Relaxed structures from a DFT study of Cu on Hf's site in HfO2 (P21/c)

They can include metastable forms, forms that only their symmetry keeps from distorting, and reference structures, such as a clean host or a free molecule. Many lattices were held, and may come from another functional. Learned potentials proposed many of the starting structures, and made any amorphous part.

A supercell with the defect (1 Cu, 47 Hf and 96 O atoms, charge +1, net moment 4 μB), relaxed in HSE06:
144
Lattice="-4.2489 10.3633 -5.2169 4.2489 10.3633 5.2169 11.0918 -5.1816 -5.2374" pbc="T T T"
Cu 7.777 5.207 -8.644
O 6.22 6.476 -8.031
O 6.688 3.834 -7.722
O 6.624 9.021 -7.719
O 8.487 11.22 -7.059
O 8.476 0.846 -7.026
O 8.494 6.045 -7.024
O 3.383 6.064 -7.046
Hf 5.096 4.97 -6.778
Hf 5.077 10.155 -6.744
Hf 7.314 2.366 -6.3
Hf 2.196 7.558 -6.313
Hf 7.302 7.56 -6.333
O 9.064 -1.763 -6.04
O 9.033 3.449 -6.027
O 3.913 3.472 -6.026
O -1.201 8.644 -6.019
O 3.91 8.647 -6.031
O 9.021 8.641 -6.029
O 10.674 -3.792 -5.528
O 5.745 6.448 -5.378
O 10.861 11.645 -5.355
O 10.857 1.231 -5.345
O 5.738 1.256 -5.334
O 0.626 6.447 -5.338
O 10.856 6.429 -5.35
O 0.597 11.629 -5.322
O 5.735 11.622 -5.34
O 6.219 3.927 -5.119
O 1.107 9.116 -5.116
O 6.222 9.111 -5.118
O 8.047 1.717 -4.419
O 2.942 6.899 -4.432
O 8.052 6.891 -4.449
O -2.318 11.912 -4.406
O 2.919 12.091 -4.42
O 8.064 12.081 -4.441
Hf 4.661 7.991 -4.151
Hf 9.761 7.987 -4.152
Hf 9.789 13.209 -4.161
Hf 9.74 -2.366 -4.104
Hf 4.651 2.809 -4.148
Hf 9.765 2.8 -4.143
Hf -0.471 7.996 -4.14
Hf -0.384 13.188 -4.112
Hf 4.649 13.173 -4.141
Hf 6.86 0.219 -3.7
Hf 11.984 0.201 -3.71
Hf 1.762 5.412 -3.712
Hf 6.88 5.396 -3.713
Hf 11.978 5.391 -3.716
Hf 1.767 10.57 -3.694
Hf 6.885 10.589 -3.705
Hf 11.979 10.584 -3.709
Hf 6.87 15.758 -3.702
O 8.581 -0.859 -3.421
O 3.46 4.292 -3.4
O 8.59 4.304 -3.421
O -1.611 9.499 -3.384
O 3.483 9.494 -3.424
O 8.594 9.488 -3.418
O 3.476 14.683 -3.414
O 8.584 14.662 -3.417
O 5.299 1.336 -2.722
O 10.427 1.323 -2.737
O 0.194 6.515 -2.723
O 5.306 6.504 -2.746
O 10.422 6.513 -2.738
O 0.194 11.706 -2.722
O 5.311 11.699 -2.734
O 10.427 11.713 -2.735
O 5.31 16.88 -2.731
O 5.782 -1.333 -2.507
O 5.778 3.846 -2.498
O 10.897 3.839 -2.511
O 0.672 3.857 -2.517
O 0.677 9.025 -2.501
O 5.787 9.023 -2.508
O 10.906 9.027 -2.512
O 0.673 14.211 -2.508
O 5.781 14.213 -2.504
O 2.486 0.878 -1.76
O 7.607 0.872 -1.812
O 2.501 6.04 -1.82
O 12.727 6.038 -1.837
O 7.621 6.057 -1.829
O 2.497 11.224 -1.809
O 7.62 11.239 -1.819
O 2.497 16.433 -1.808
Hf 4.223 -0.218 -1.524
Hf -0.899 4.97 -1.531
Hf 4.216 4.963 -1.54
Hf 9.333 4.961 -1.539
Hf -0.875 10.124 -1.52
Hf 4.225 10.144 -1.538
Hf 9.338 10.152 -1.542
Hf -0.893 15.327 -1.52
Hf 4.222 15.336 -1.534
Hf 1.321 2.427 -1.174
Hf 6.444 2.372 -1.094
Hf 11.551 2.36 -1.095
Hf 1.331 7.542 -1.085
Hf 11.549 7.546 -1.101
Hf 6.452 7.558 -1.103
Hf 1.329 12.729 -1.082
Hf 6.446 12.742 -1.094
Hf 1.334 17.938 -1.076
O 3.03 3.436 -0.759
O 13.272 3.435 -0.837
O 8.149 3.465 -0.808
O 3.05 8.626 -0.817
O 8.162 8.652 -0.807
O 3.036 13.829 -0.814
O 4.888 6.433 -0.133
O 9.987 6.437 -0.129
O 4.878 11.621 -0.129
O 0.269 3.883 0.127
O 5.342 3.927 0.123
O 10.464 3.921 0.099
O 0.248 9.088 0.115
O 5.354 9.111 0.103
O 10.476 9.108 0.096
O 0.232 14.299 0.109
O 5.347 14.298 0.099
O 0.195 19.612 0.118
O 2.09 6.853 0.783
O 7.186 6.914 0.792
O 12.281 6.91 0.793
O 2.069 12.077 0.794
O 7.177 12.085 0.804
O 2.053 17.288 0.815
Hf 3.794 7.967 1.059
Hf 8.906 7.996 1.071
Hf 3.777 13.175 1.053
Hf 6.024 5.42 1.524
Hf 6.007 10.572 1.51
O 2.566 4.197 1.831
O 2.601 9.461 1.787
O 7.723 9.502 1.812
O 2.614 14.682 1.8
O 4.434 6.499 2.483
O 4.45 11.707 2.469
O 4.921 9.012 2.704
Hf 3.333 10.086 3.649
